Tetragonal Ni3AlTe4 from first principles

Ni3AlTe4 was built from Cu3AlTe4 (I-42m; itself a constructed crystal) by replacing Cu by Ni.

Structure relaxed by r2SCAN in the program VASP. Relaxed separately: PBEsol (VASP), the machine-learned potential PET-OMat-S and BEEF-vdW (VASP).

Computing times, on virtual CPUs of a shared AMD EPYC server
Method | k-points | One run
r2SCAN (VASP) | 9×9×9 | not given
r2SCAN (GPAW) | 9×9×9 | 12 min on 8 CPUs
PBEsol (VASP) | 9×9×9 | not given
BEEF-vdW (VASP) | 9×9×9 | not given
PET-OMat-S | n/a | under 1 s on 1 CPU
PBEsol+DMFT (w2dynamics) | 6×6×6 | not given
One run is the wall time to compute the 8-atom cell from scratch, at fixed geometry with those k-points, plus any analysis of its bands, orbitals and charges, which differs between methods. DMFT's k-points and times are for primitive cells, which can have fewer atoms, and one run covers its bands and all the iterations of its loop.

The properties listed below are for a state with no moment on Ni. BEEF-vdW is a GGA with nonlocal correlation for dispersion forces, fitted with surface chemistry in mind. The density of states is a broadened average over interpolated bands, and can be 20% or more from the value at the Fermi level itself.

Tetragonal, I-42m (No. 121), with a = 5.788 Å, c = 11.639 Å
Al 2b (0, 0, 1/2)
Ni 2a (0, 0, 0), 4d (0, 1/2, 1/4)
Te 8i (0.264, 0.264, 0.3682)

At 0 K, PET-OMat-S finds no imaginary vibration in a supercell of 64 atoms.

Property | Method and value
Formation energy (eV/atom) | r2SCAN gives −0.195, PBEsol gives −0.128, PET-OMat-S gives −0.159, BEEF-vdW gives −0.145
Volume per atom (Å³) | r2SCAN gives 24.37, PBEsol gives 23.88, PET-OMat-S gives 24.86, BEEF-vdW gives 25.61
Bulk modulus (GPa) | PET-OMat-S gives 63
Density of states within 0.4 eV of E_F (states/eV per atom) | r2SCAN gives 0.81, PBEsol gives 0.80, BEEF-vdW gives 0.92

It has no band gap in r2SCAN, and the states at the Fermi level are mainly Ni d. Dynamical mean-field theory (PBEsol+DMFT in w2dynamics; U = 8.5 eV and J = 0.93 eV on Ni d; a static U of 2 eV on Te p) describes the paramagnet at 600 K. Such results depend on U and J, and some true Mott insulators stay metals. The paramagnet is a Fermi liquid. It has a mass enhancement of 1.6 and no large unscreened d moment.